Relaxed point defects in CaGaSnN3 (Cc)

Each is one defect in a periodic cell, named by the atoms that it adds and removes. Nearby atoms may have rearranged, and its site needn't be the most stable one. Unless it was free, the lattice is the bulk crystal's, which may come from another functional.

One interstitial N atom (Ca12Ga12N37Sn12, charge +1, atomic moments summing to 1.4 μB), loosely relaxed in r2SCAN:
73
Lattice="10.5965 0 0.0447 0.011 0 -10.8113 5.3038 9.141 -5.3833" pbc="T T T"
N 7.383 8.334 -14.125
N 13.87 8.13 -13.978
N 10.702 7.898 -13.717
Ca 5.414 7.183 -13.539
Sn 8.844 7.139 -13.359
Ga 12.382 7.037 -13.302
N 7.373 3.813 -11.45
N 12.603 6.876 -11.377
N 3.229 3.976 -11.319
N 8.563 7.001 -11.301
Ca 5.374 5.011 -11.059
N 5.386 1.291 -10.967
N 10.666 4.245 -11.036
N 5.385 7.361 -11.044
Ca 10.645 1.894 -10.768
Ca 10.663 8.083 -10.758
Sn 3.505 2.032 -10.663
Sn 8.819 5.041 -10.694
Ga 7.131 2.073 -10.644
Ga 12.35 5.107 -10.642
Sn 14.093 8.054 -10.627
Ga 7.109 8.152 -10.641
N 5.725 4.404 -8.776
N 7.479 2.156 -8.732
N 12.463 5.302 -8.7
N 7.376 8.35 -8.724
N 3.25 2.14 -8.589
N 8.601 5.201 -8.624
N 13.815 8.201 -8.57
N 10.714 1.715 -8.304
N 10.679 7.938 -8.289
Ca 5.403 1.124 -8.121
Ca 10.575 4.067 -8.093
N 4.954 5.079 -7.975
Ca 5.372 7.388 -8.048
Ga 1.826 0.92 -7.944
Sn 8.874 0.918 -7.936
Ga 7.432 3.854 -7.924
Ga 12.355 7.069 -7.904
Sn 8.831 7.155 -7.949
Sn 3.125 4.032 -7.845
N 2.047 0.768 -6.025
N 7.313 3.85 -6.031
N 12.609 6.848 -5.984
N 8.547 0.883 -5.884
N 8.554 7.01 -5.895
N 3.159 3.923 -5.811
N 5.381 1.291 -5.678
N 10.635 4.27 -5.632
N 5.392 7.358 -5.604
Ca 10.67 1.911 -5.351
Ca 5.314 4.993 -5.363
Ca 10.658 8.071 -5.352
Ga 7.098 2.06 -5.253
Sn 3.506 1.948 -5.237
Sn 8.792 5.058 -5.247
Ga 12.304 5.121 -5.158
Sn 14.083 8.052 -5.234
Ga 7.12 8.178 -5.227
N 7.336 2.247 -3.34
N 3.261 2.112 -3.183
N 8.532 5.181 -3.195
N 12.546 5.265 -3.249
N 10.675 1.704 -2.902
N 5.358 4.811 -2.881
Sn 8.775 1.024 -2.561
Ca 5.374 1.124 -2.615
Ga 7.108 3.993 -2.557
Sn 3.452 4.083 -2.582
Ca 10.606 4.065 -2.648
Ga 1.822 0.955 -2.536
N 2.046 0.799 -0.612
N 8.513 0.865 -0.507

One interstitial N atom (Ca12Ga12N37Sn12, charge +3), loosely relaxed in r2SCAN:
73
Lattice="10.5965 0 0.0447 0.011 0 -10.8113 5.3038 9.141 -5.3833" pbc="T T T"
N 7.336 8.346 -14.113
N 13.838 8.068 -13.997
N 10.691 7.935 -13.669
Ca 5.404 7.106 -13.498
Ga 12.35 6.977 -13.295
Sn 8.832 7.123 -13.346
N 7.362 3.87 -11.423
N 12.627 6.9 -11.377
N 3.228 3.969 -11.311
N 8.529 7.043 -11.296
N 5.382 7.345 -11.068
Ca 10.648 2.025 -10.976
N 10.683 4.384 -11.017
N 5.393 1.29 -10.873
Ga 7.098 2.093 -10.839
Ca 5.359 4.978 -10.823
Ca 10.664 8.092 -10.794
Sn 3.478 2.03 -10.687
Sn 8.809 5.087 -10.634
Ga 12.392 5.144 -10.617
Ga 7.068 8.165 -10.627
Sn 14.119 7.957 -10.494
N 8.989 2.674 -9.055
N 7.734 2.312 -8.766
N 12.677 5.342 -8.7
N 7.3 8.379 -8.718
N 3.22 2.169 -8.619
N 8.509 5.293 -8.576
N 9.979 2.003 -8.516
N 13.904 8.173 -8.462
N 5.375 4.754 -8.386
N 10.698 7.91 -8.306
Ca 5.408 1.204 -8.186
Ca 10.673 4.345 -8.076
Ca 5.412 7.141 -8.019
Ga 2.185 0.83 -7.86
Sn 3.488 4.129 -7.933
Ga 7.085 4.223 -7.861
Ga 12.391 7.075 -7.871
Sn 8.808 7.24 -7.939
Sn 8.608 0.649 -7.647
N 1.968 0.843 -6.013
N 7.348 3.822 -6.022
N 12.6 6.885 -5.955
N 3.238 3.982 -5.887
N 8.539 7.034 -5.882
N 8.52 0.842 -5.667
N 5.36 1.318 -5.748
N 10.666 4.299 -5.645
N 5.386 7.333 -5.576
Sn 3.505 2.029 -5.252
Ca 5.35 4.972 -5.303
Sn 8.81 5.067 -5.27
Ca 10.658 8.042 -5.318
Sn 14.102 8.079 -5.27
Ca 10.63 1.99 -5.209
Ga 7.029 2.1 -5.181
Ga 12.372 5.123 -5.198
Ga 7.09 8.189 -5.238
N 7.285 2.24 -3.275
N 12.574 5.253 -3.275
N 3.237 2.118 -3.203
N 8.497 5.199 -3.217
N 5.35 4.788 -2.896
N 10.652 1.83 -2.81
Ga 1.783 0.978 -2.555
Sn 8.783 1.026 -2.574
Ca 5.325 1.098 -2.61
Sn 3.464 4.081 -2.561
Ca 10.6 4.186 -2.631
Ga 7.081 4.023 -2.532
N 2.03 0.802 -0.624
N 8.509 0.899 -0.51

One interstitial N atom (Ca12Ga12N37Sn12, charge -1), loosely relaxed in r2SCAN:
73
Lattice="10.5965 0 0.0447 0.011 0 -10.8113 5.3038 9.141 -5.3833" pbc="T T T"
N 7.261 8.378 -14.057
N 13.847 8.158 -13.999
N 10.65 7.908 -13.622
Ca 5.353 7.148 -13.465
Sn 8.761 7.128 -13.42
Ga 12.37 7.062 -13.299
N 7.352 3.786 -11.485
N 12.614 6.915 -11.383
N 3.223 4.016 -11.29
N 8.506 6.999 -11.316
N 10.676 4.369 -11.195
N 5.27 1.348 -11.105
N 5.381 7.333 -11.006
Ca 10.536 2.046 -10.781
Ca 5.388 4.953 -10.816
Ca 10.627 8.068 -10.781
Sn 3.406 2.043 -10.676
Ga 7.019 2.051 -10.66
Sn 8.803 5.018 -10.723
Ga 12.338 5.154 -10.639
Sn 14.096 8.072 -10.613
Ga 7.094 8.179 -10.633
N 7.114 2.019 -8.727
N 8.452 4.643 -8.739
N 12.542 5.339 -8.708
N 7.325 8.407 -8.7
N 3.107 2.178 -8.617
N 13.908 8.179 -8.545
N 5.313 4.773 -8.383
N 10.794 8.138 -8.355
N 10.568 1.742 -8.332
Ca 5.427 7.126 -8.1
Sn 8.706 0.987 -7.978
Ca 5.149 1.081 -7.989
Ga 6.931 3.794 -7.967
Sn 3.419 4.139 -7.995
Ca 10.669 4.084 -7.977
Ga 1.691 0.985 -7.938
Ga 12.369 7.107 -7.924
Sn 8.931 7.54 -7.769
N 8.971 5.545 -7.734
N 7.25 3.808 -6.052
N 1.953 0.82 -6.014
N 12.611 6.878 -6.004
N 8.461 0.869 -5.911
N 3.205 3.992 -5.925
N 8.692 7.319 -5.682
N 5.281 1.301 -5.583
N 5.414 7.326 -5.642
N 10.648 4.25 -5.462
Sn 8.772 5.162 -5.543
Ca 5.339 4.965 -5.353
Ca 10.543 1.928 -5.344
Sn 3.403 2.04 -5.252
Ga 7.046 2.073 -5.25
Ga 12.343 5.13 -5.212
Sn 14.122 8.043 -5.25
Ca 10.803 8.194 -5.227
Ga 7.068 8.257 -5.176
N 8.423 5.234 -3.368
N 7.336 2.252 -3.347
N 12.58 5.325 -3.288
N 3.128 2.185 -3.198
N 10.584 1.789 -2.916
N 5.326 4.785 -2.911
Ca 10.544 4.168 -2.849
Ca 5.316 1.278 -2.718
Ga 7.098 4.021 -2.597
Ga 1.689 1.023 -2.54
Sn 8.741 1.012 -2.543
Sn 3.421 4.129 -2.541
N 1.886 0.88 -0.605
N 8.459 0.864 -0.484

One interstitial N atom (Ca12Ga12N37Sn12, charge -3), loosely relaxed in r2SCAN:
73
Lattice="10.5965 0 0.0447 0.011 0 -10.8113 5.3038 9.141 -5.3833" pbc="T T T"
N 7.314 8.348 -14.169
N 13.91 8.147 -13.96
N 10.687 7.912 -13.745
Ca 5.429 7.127 -13.417
Sn 8.814 7.143 -13.435
Ga 12.373 7.058 -13.327
N 7.424 3.872 -11.379
N 12.618 6.901 -11.42
N 8.42 6.994 -11.45
N 8.516 0.862 -11.275
N 3.204 4.052 -11.235
N 10.683 4.098 -11.199
N 5.377 7.317 -10.985
N 5.346 1.431 -10.893
Ca 10.633 1.885 -10.734
Ca 5.411 4.928 -10.727
Ca 10.616 8.071 -10.746
Sn 3.432 2.082 -10.647
Ga 7.13 2.131 -10.594
Sn 14.087 8.03 -10.593
Ga 7.114 8.159 -10.649
Sn 8.951 5.14 -10.549
Ga 12.118 5.234 -10.504
N 10.402 6.251 -9.472
N 7.308 2.162 -8.662
N 7.471 8.326 -8.747
N 3.168 2.122 -8.589
N 12.639 5.297 -8.611
N 8.286 5.129 -8.506
N 13.911 8.125 -8.526
N 10.632 1.766 -8.262
N 5.313 4.721 -8.29
Ca 5.295 1.106 -8.115
Ca 10.57 4.23 -8.1
Ca 5.521 7.084 -8.117
Sn 9.072 7.129 -8.083
Ga 1.759 0.947 -7.955
Sn 8.778 0.976 -7.923
Ga 7.015 3.926 -7.872
Sn 3.437 4.074 -7.92
Ga 12.31 7.089 -7.897
N 10.82 8.32 -7.803
N 1.998 0.798 -6.027
N 8.512 0.864 -5.856
N 7.271 3.811 -5.943
N 3.211 3.945 -5.852
N 12.64 6.846 -5.941
N 8.596 7.024 -5.947
N 5.411 7.318 -5.673
N 5.343 1.331 -5.643
N 10.643 4.278 -5.607
Ca 10.618 1.935 -5.406
Ca 10.692 8.175 -5.448
Ca 5.32 4.959 -5.335
Sn 8.77 5.068 -5.323
Ga 7.137 8.155 -5.289
Sn 3.462 1.993 -5.226
Ga 7.078 2.057 -5.186
Ga 12.348 5.109 -5.191
Sn 14.122 8.031 -5.227
N 7.39 2.254 -3.279
N 8.519 5.188 -3.259
N 12.551 5.282 -3.263
N 3.172 2.185 -3.179
N 10.662 1.656 -2.973
N 5.356 4.764 -2.875
Ca 10.59 4.034 -2.709
Ga 1.805 0.915 -2.567
Sn 8.788 0.958 -2.535
Ca 5.341 1.358 -2.531
Ga 7.15 4.025 -2.477
Sn 3.42 4.136 -2.477
N 2.023 0.802 -0.635

One interstitial N atom (Ca12Ga12N37Sn12, charge +2, atomic moments summing to 0.7 μB), loosely relaxed in r2SCAN:
73
Lattice="10.5965 0 0.0447 0.011 0 -10.8113 5.3038 9.141 -5.3833" pbc="T T T"
N 7.362 8.33 -14.125
N 13.862 8.153 -13.98
N 10.698 7.893 -13.72
Ca 5.399 7.206 -13.512
Sn 8.837 7.145 -13.363
Ga 12.382 7.039 -13.311
N 7.358 3.822 -11.441
N 12.614 6.874 -11.387
N 3.216 3.963 -11.321
N 8.557 7.016 -11.305
Ca 5.355 4.987 -11.12
N 5.389 1.289 -10.968
N 10.655 4.257 -11.004
N 5.387 7.321 -10.99
Ca 10.649 1.898 -10.779
Ca 10.667 8.075 -10.763
Sn 3.505 2.014 -10.678
Ga 7.124 2.077 -10.651
Sn 8.803 5.058 -10.71
Ga 12.348 5.113 -10.66
Sn 14.095 8.055 -10.621
Ga 7.105 8.158 -10.638
N 7.452 2.191 -8.724
N 5.698 4.327 -8.737
N 12.496 5.321 -8.715
N 7.369 8.358 -8.722
N 3.242 2.11 -8.602
N 8.551 5.232 -8.638
N 13.83 8.199 -8.561
N 10.703 1.748 -8.303
N 10.682 7.931 -8.293
Ca 5.392 1.099 -8.115
Ca 10.555 4.108 -8.137
N 5.004 4.948 -7.971
Ca 5.388 7.395 -8.049
Ga 1.801 0.911 -7.947
Sn 8.867 0.934 -7.933
Ga 7.537 3.855 -7.884
Ga 12.361 7.084 -7.893
Sn 8.829 7.178 -7.935
Sn 3.014 3.968 -7.848
N 2.033 0.776 -6.027
N 7.337 3.856 -6.019
N 12.614 6.86 -5.984
N 8.545 0.881 -5.884
N 8.556 7.012 -5.886
N 3.208 3.937 -5.834
N 5.388 1.287 -5.682
N 10.661 4.291 -5.672
N 5.39 7.338 -5.622
Ca 10.661 1.936 -5.358
Ca 10.664 8.07 -5.353
Sn 3.515 1.941 -5.25
Ca 5.352 4.988 -5.283
Ga 7.1 2.054 -5.248
Sn 8.823 5.067 -5.237
Ga 12.322 5.138 -5.17
Sn 14.091 8.056 -5.236
Ga 7.113 8.171 -5.229
N 7.336 2.248 -3.337
N 12.561 5.269 -3.264
N 3.258 2.11 -3.199
N 8.535 5.181 -3.19
N 10.673 1.722 -2.896
N 5.352 4.819 -2.86
Sn 8.779 1.029 -2.555
Ca 5.374 1.124 -2.624
Ga 7.116 3.991 -2.556
Sn 3.442 4.071 -2.586
Ca 10.616 4.079 -2.629
Ga 1.816 0.965 -2.544
N 2.044 0.788 -0.622
N 8.512 0.875 -0.497

One interstitial N atom (Ca12Ga12N37Sn12, charge -2, atomic moments summing to 0.7 μB), loosely relaxed in r2SCAN:
73
Lattice="10.5965 0 0.0447 0.011 0 -10.8113 5.3038 9.141 -5.3833" pbc="T T T"
N 7.297 8.329 -14.143
N 13.887 8.16 -13.979
N 10.681 7.902 -13.725
Ca 5.389 7.119 -13.445
Sn 8.805 7.143 -13.413
Ga 12.381 7.053 -13.334
N 7.435 3.867 -11.381
N 12.637 6.881 -11.425
N 8.474 7.014 -11.394
N 8.516 0.865 -11.281
N 3.215 3.995 -11.281
N 10.681 4.225 -11.075
N 5.378 7.3 -11.003
N 5.355 1.402 -10.947
Ca 10.639 8.066 -10.787
Ca 10.615 1.93 -10.749
Ca 5.401 4.918 -10.746
Sn 3.444 2.035 -10.647
Ga 7.127 2.117 -10.605
Ga 12.305 5.167 -10.555
Sn 14.096 8.042 -10.615
Ga 7.095 8.155 -10.637
Sn 8.904 5.156 -10.534
N 10.472 6.416 -9.255
N 7.313 2.162 -8.676
N 12.71 5.273 -8.658
N 7.382 8.324 -8.72
N 3.195 2.091 -8.587
N 13.863 8.148 -8.556
N 8.335 5.127 -8.522
N 10.646 1.778 -8.292
N 5.343 4.72 -8.298
Ca 5.32 1.094 -8.095
Ca 10.626 4.242 -8.096
Ca 5.428 7.085 -8.112
Ga 1.754 0.942 -7.954
Sn 8.947 7.149 -8.011
Ga 12.279 7.057 -7.95
Sn 8.795 0.987 -7.94
Ga 7.042 3.921 -7.895
Sn 3.476 4.043 -7.923
N 10.761 8.31 -7.834
N 1.984 0.788 -6.022
N 7.296 3.811 -5.966
N 12.613 6.842 -5.983
N 8.522 0.871 -5.873
N 3.218 3.938 -5.86
N 8.567 7.019 -5.911
N 5.384 7.307 -5.664
N 5.348 1.317 -5.626
N 10.648 4.285 -5.617
Ca 10.617 1.951 -5.375
Ca 5.337 4.949 -5.353
Ca 10.682 8.151 -5.437
Sn 8.78 5.056 -5.301
Ga 7.096 8.149 -5.264
Sn 3.457 1.979 -5.239
Ga 7.088 2.06 -5.2
Ga 12.352 5.109 -5.205
Sn 14.094 8.029 -5.246
N 7.39 2.261 -3.293
N 12.561 5.279 -3.276
N 3.164 2.16 -3.191
N 8.527 5.189 -3.238
N 10.649 1.717 -2.913
N 5.363 4.751 -2.883
Ca 10.595 4.086 -2.656
Ca 5.34 1.367 -2.585
Ga 1.777 0.927 -2.548
Sn 8.778 0.969 -2.537
Ga 7.152 4.019 -2.482
Sn 3.434 4.113 -2.524
N 1.995 0.795 -0.615

One interstitial Ca atom (Ca13Ga12N36Sn12, charge +2), relaxed in r2SCAN:
73
Lattice="10.5965 0 0.0447 0.011 0 -10.8113 5.3038 9.141 -5.3833" pbc="T T T"
N 7.386 8.354 -14.078
N 13.792 8.238 -13.912
N 10.684 7.83 -13.654
Ca 5.354 7.222 -13.608
Ga 12.397 7.018 -13.277
Sn 8.81 7.119 -13.299
N 3.076 3.808 -11.438
N 12.695 6.831 -11.369
N 8.528 0.967 -11.261
N 7.231 3.973 -11.306
Ca 5.022 4.914 -11.294
N 8.542 6.972 -11.22
N 10.763 4.218 -11.083
N 5.415 7.352 -11.111
N 5.39 1.265 -11.016
Ca 10.712 1.878 -10.775
Ca 10.711 8.032 -10.763
Sn 3.492 1.936 -10.68
Sn 8.97 4.949 -10.724
Ga 7.115 8.314 -10.727
Ga 7.07 2.133 -10.595
Ga 12.42 5.083 -10.609
Sn 14.132 8.084 -10.622
Ca 6.675 6.013 -9.638
N 7.314 2.239 -8.668
N 12.646 5.279 -8.689
N 7.231 8.181 -8.719
N 3.265 2.149 -8.62
N 8.581 5.141 -8.603
N 13.794 8.247 -8.576
N 10.67 1.757 -8.324
N 10.682 7.872 -8.314
Ca 5.362 1.044 -8.084
N 5.416 4.915 -8.144
Ga 1.802 0.988 -7.982
Sn 3.531 4.102 -7.958
Ca 10.695 4.094 -8.012
Sn 8.797 1.048 -7.91
Ga 12.387 7.049 -7.919
Sn 8.854 7.131 -7.897
Ga 7.136 3.93 -7.812
Ca 5.149 7.357 -7.703
N 2.035 0.867 -6.064
N 12.631 6.903 -5.997
N 7.341 3.822 -5.922
N 3.252 3.97 -5.895
N 8.532 6.971 -5.857
N 8.56 0.908 -5.847
N 5.404 1.242 -5.64
N 10.671 4.298 -5.579
N 5.324 7.376 -5.393
Sn 3.546 1.999 -5.314
Ca 10.654 1.956 -5.335
Ca 5.36 4.984 -5.335
Ca 10.648 8.035 -5.304
Ga 7.101 2.052 -5.187
Sn 8.807 5.03 -5.192
Ga 12.382 5.14 -5.231
Ga 7.115 8.143 -5.172
Sn 14.01 8.149 -5.137
N 3.216 2.004 -3.267
N 7.304 2.264 -3.259
N 12.587 5.29 -3.316
N 8.516 5.159 -3.125
N 10.667 1.703 -2.887
N 5.28 4.768 -2.846
Ca 5.358 1.073 -2.651
Sn 3.366 3.969 -2.691
Ca 10.658 4.082 -2.705
Ga 1.775 0.866 -2.57
Sn 8.763 1.056 -2.522
Ga 7.062 4.011 -2.49
N 2.055 0.696 -0.654

One interstitial Ga atom (Ca12Ga13N36Sn12, charge +3), loosely relaxed in r2SCAN:
73
Lattice="10.5965 0 0.0447 0.011 0 -10.8113 5.3038 9.141 -5.3833" pbc="T T T"
N 7.376 8.398 -14.053
N 13.858 8.241 -13.83
N 10.74 7.849 -13.723
Ca 5.403 7.146 -13.539
Sn 8.858 7.178 -13.371
Ga 12.425 7.021 -13.279
N 3.031 3.803 -11.415
N 7.296 3.865 -11.413
N 12.735 6.83 -11.375
N 8.549 0.923 -11.265
N 8.632 7.082 -11.3
Ca 5.136 4.726 -11.189
N 5.377 1.29 -11.024
N 10.648 4.325 -10.948
N 5.552 7.127 -10.898
Ca 10.682 1.958 -10.77
Sn 8.804 5.077 -10.789
Ca 10.771 8.047 -10.752
Sn 3.46 1.919 -10.676
Ga 7.202 8.276 -10.748
Ga 7.102 2.097 -10.613
Ga 12.385 5.102 -10.605
Sn 14.187 8.03 -10.587
Ga 6.512 6.265 -9.344
N 8.216 5.38 -8.763
N 7.347 2.263 -8.687
N 12.601 5.31 -8.683
N 7.14 8.138 -8.702
N 3.288 2.178 -8.609
N 13.777 8.266 -8.583
N 10.683 1.837 -8.32
N 5.428 5.034 -8.269
N 10.661 7.892 -8.285
Ca 5.381 1.053 -8.115
Ca 10.574 4.187 -8.141
Ga 1.797 1.036 -7.964
Sn 3.497 4.15 -7.988
Sn 8.835 1.075 -7.89
Ga 7.084 3.959 -7.872
Ga 12.38 7.073 -7.899
Sn 8.817 7.223 -7.855
Ca 5.022 7.442 -7.504
N 2 0.868 -6.038
N 7.369 3.815 -5.993
N 12.694 6.915 -5.993
N 3.293 3.987 -5.926
N 8.641 0.869 -5.827
N 8.517 7.001 -5.833
N 5.415 1.251 -5.668
N 10.675 4.384 -5.705
Ca 10.684 8.043 -5.35
Sn 3.549 2.002 -5.334
Ca 10.674 2.053 -5.333
Ca 5.385 4.949 -5.259
N 5.328 7.324 -5.263
Ga 7.132 2.034 -5.233
Sn 8.815 5.045 -5.214
Ga 12.396 5.149 -5.25
Ga 7.088 8.156 -5.134
Sn 14.024 8.145 -5.046
N 3.195 1.995 -3.281
N 7.312 2.263 -3.319
N 12.585 5.283 -3.325
N 8.507 5.199 -3.154
N 10.644 1.781 -2.864
N 5.277 4.726 -2.822
Ca 5.358 1.119 -2.666
Sn 3.356 3.968 -2.657
Ga 1.722 0.913 -2.574
Ca 10.639 4.148 -2.604
Sn 8.753 1.08 -2.533
Ga 7.075 3.996 -2.54
N 2.006 0.693 -0.662

One interstitial Ga atom (Ca12Ga13N36Sn12, charge +1), loosely relaxed in r2SCAN:
73
Lattice="10.5965 0 0.0447 0.011 0 -10.8113 5.3038 9.141 -5.3833" pbc="T T T"
N 7.279 8.354 -14.135
N 13.827 8.167 -13.846
N 10.61 7.92 -13.659
Sn 8.711 7.073 -13.468
Ca 5.374 7.186 -13.355
Ga 12.32 7.038 -13.268
N 7.408 3.843 -11.382
N 8.367 6.943 -11.436
N 3.347 3.989 -11.293
N 12.434 6.903 -11.252
Ca 10.361 8.33 -11.301
N 8.516 0.869 -11.242
N 10.717 4.109 -11.058
N 5.367 1.296 -10.926
N 5.307 7.363 -10.919
Ca 10.635 1.836 -10.66
Sn 3.469 2.012 -10.682
Ca 5.457 4.997 -10.721
Ga 12.412 4.975 -10.72
Ga 7.128 2.102 -10.61
Sn 8.903 5.083 -10.634
Ga 7.075 8.148 -10.625
Sn 14.008 8.066 -10.551
Ga 10.973 6.575 -9.454
N 7.345 2.251 -8.685
N 12.517 5.365 -8.667
N 7.405 8.342 -8.714
N 3.12 2.19 -8.634
N 8.477 5.158 -8.551
N 13.867 8.21 -8.482
N 5.322 4.812 -8.278
Ca 5.307 1.236 -8.233
N 10.615 1.693 -8.197
Ca 5.396 7.201 -8.1
Ca 10.588 4.004 -7.972
Ga 1.775 0.943 -7.924
Sn 8.725 1.003 -7.855
Ga 7.057 3.991 -7.891
Sn 3.432 4.116 -7.942
Sn 8.768 7.107 -7.86
N 10.758 7.88 -7.944
Ga 12.582 7.1 -7.626
N 2.07 0.762 -6.014
N 7.315 3.832 -5.978
N 3.187 3.994 -5.877
N 8.467 0.88 -5.803
N 12.659 6.867 -5.777
N 8.529 6.992 -5.81
N 5.336 1.428 -5.718
N 5.366 7.369 -5.652
N 10.671 4.251 -5.566
Ca 10.634 1.857 -5.356
Ca 5.35 5.006 -5.378
Ca 10.656 8.066 -5.333
Sn 3.465 2.044 -5.239
Ga 7.056 2.094 -5.181
Sn 8.798 5 -5.243
Ga 7.063 8.174 -5.228
Ga 12.348 5.091 -5.106
Sn 14.133 8.09 -5.093
N 3.235 2.149 -3.174
N 7.292 2.216 -3.25
N 8.553 5.105 -3.197
N 12.563 5.262 -3.169
N 10.66 1.681 -2.948
N 5.397 4.846 -2.909
Ca 10.622 4.009 -2.651
Ca 5.336 1.092 -2.605
Sn 3.53 4.11 -2.556
Ga 1.789 0.954 -2.549
Sn 8.786 1.034 -2.49
Ga 7.096 3.991 -2.485
N 2.023 0.787 -0.634

One interstitial Ga atom (Ca12Ga13N36Sn12, charge +2, atomic moments summing to 0.7 μB), loosely relaxed in r2SCAN:
73
Lattice="10.5965 0 0.0447 0.011 0 -10.8113 5.3038 9.141 -5.3833" pbc="T T T"
N 7.309 8.343 -14.122
N 13.79 8.169 -13.852
N 10.609 7.949 -13.586
Sn 8.725 7.091 -13.379
Ca 5.355 7.193 -13.42
Ga 12.302 7.046 -13.239
N 7.377 3.82 -11.397
N 3.4 3.934 -11.328
N 8.435 6.964 -11.329
N 8.526 0.875 -11.237
N 12.413 6.865 -11.206
Ca 10.385 8.416 -11.2
N 5.379 1.243 -10.954
N 10.724 4.188 -10.992
N 5.299 7.364 -10.962
Ga 12.509 4.901 -10.752
Ca 10.635 1.852 -10.657
Sn 3.488 1.966 -10.678
Ca 5.447 5.009 -10.728
Ga 7.118 2.074 -10.611
Sn 8.833 5.036 -10.634
Ga 7.052 8.155 -10.61
Sn 14.014 8.07 -10.546
Ga 11.084 6.417 -9.605
N 7.354 2.265 -8.695
N 12.529 5.345 -8.673
N 7.356 8.342 -8.7
N 3.126 2.188 -8.636
N 8.53 5.156 -8.556
N 13.859 8.218 -8.48
N 5.336 4.816 -8.278
N 10.729 7.813 -8.287
Ca 5.315 1.266 -8.187
N 10.617 1.679 -8.205
Ca 5.374 7.2 -8.056
Ga 1.777 0.936 -7.924
Sn 8.724 1.001 -7.863
Ga 7.078 3.999 -7.889
Ca 10.602 3.977 -7.921
Sn 3.449 4.108 -7.938
Sn 8.754 7.115 -7.898
Ga 12.541 7.116 -7.668
N 2.065 0.761 -6.012
N 7.349 3.849 -5.982
N 3.17 4.021 -5.881
N 8.442 0.871 -5.812
N 12.586 6.904 -5.812
N 8.555 7.015 -5.846
N 5.323 1.508 -5.732
N 5.353 7.354 -5.605
N 10.666 4.25 -5.519
Ca 5.359 4.983 -5.386
Ca 10.618 1.853 -5.333
Sn 3.436 2.069 -5.244
Ga 7.061 2.117 -5.183
Sn 8.804 5.032 -5.223
Ca 10.625 8.059 -5.207
Ga 7.067 8.164 -5.219
Ga 12.337 5.117 -5.108
Sn 14.103 8.085 -5.104
N 7.286 2.218 -3.254
N 3.235 2.136 -3.177
N 8.549 5.137 -3.169
N 12.573 5.281 -3.163
N 10.654 1.712 -2.914
N 5.402 4.85 -2.931
Ca 10.623 4.037 -2.662
Ca 5.338 1.07 -2.62
Sn 3.546 4.102 -2.593
Ga 1.778 0.957 -2.536
Sn 8.783 1.045 -2.484
Ga 7.088 3.994 -2.506
N 2.009 0.782 -0.621

One interstitial Sn atom (Ca12Ga12N36Sn13, charge +4), loosely relaxed in r2SCAN:
73
Lattice="10.5965 0 0.0447 0.011 0 -10.8113 5.3038 9.141 -5.3833" pbc="T T T"
N 7.315 8.181 -14.159
N 13.789 8.238 -13.966
N 5.35 4.886 -13.675
N 10.652 7.824 -13.614
Sn 8.787 7.045 -13.392
Ca 5.285 7.228 -13.444
Ga 12.402 7.04 -13.344
Ca 10.666 4.266 -13.119
N 7.301 3.838 -11.457
N 3.153 3.929 -11.351
N 12.661 6.867 -11.415
N 8.425 7.075 -11.336
N 8.547 0.987 -11.234
N 5.361 1.222 -11.069
N 5.32 7.417 -11.005
Ca 5.297 5.039 -10.945
Ca 10.627 7.952 -10.879
Sn 3.495 1.974 -10.69
Sn 14.05 8.161 -10.657
Ga 6.998 8.278 -10.683
Ga 7.048 2.089 -10.625
Ca 10.628 2.072 -10.644
Sn 8.556 5.157 -10.626
Ga 12.503 5.181 -10.563
N 10.584 4.586 -10.463
N 7.227 8.521 -8.759
N 7.31 2.274 -8.709
N 3.217 2.13 -8.604
N 12.694 5.28 -8.591
N 13.809 8.345 -8.589
N 5.498 4.909 -8.489
N 8.417 5.337 -8.545
N 10.695 1.561 -8.374
N 10.618 7.404 -8.394
Sn 10.523 5.247 -8.346
Ca 5.301 7.247 -8.15
Ga 1.818 0.704 -8.027
Ca 5.376 1.043 -8.046
Sn 8.775 1.06 -7.956
Sn 3.759 4.105 -8.035
Ga 7.099 3.994 -7.91
Sn 8.573 7.348 -7.873
Ga 12.543 7.154 -7.838
Ca 11.927 3.048 -7.221
N 1.889 0.949 -6.057
N 10.635 4.565 -6.123
N 7.255 3.861 -5.99
N 3.229 3.951 -5.978
N 12.634 6.993 -5.955
N 8.483 0.966 -5.901
N 8.499 7.073 -5.853
N 5.331 7.371 -5.696
N 5.341 1.185 -5.583
Ca 5.326 5.065 -5.292
Sn 8.747 5.077 -5.324
Ga 12.43 5.229 -5.262
Ga 7 8.194 -5.252
Sn 3.503 1.97 -5.234
Ga 7.027 2.08 -5.221
Ca 10.64 8.032 -5.231
Sn 14.119 8.177 -5.194
Ca 10.421 1.964 -5.088
N 7.242 2.238 -3.299
N 12.526 5.249 -3.341
N 3.247 2.126 -3.185
N 8.617 5.073 -3.242
N 10.61 1.983 -2.763
Ca 5.349 1.001 -2.715
Ga 7.054 4.003 -2.577
Sn 3.467 4.091 -2.604
Ga 1.717 1.101 -2.491
Sn 8.748 1.145 -2.457
N 1.95 0.828 -0.587
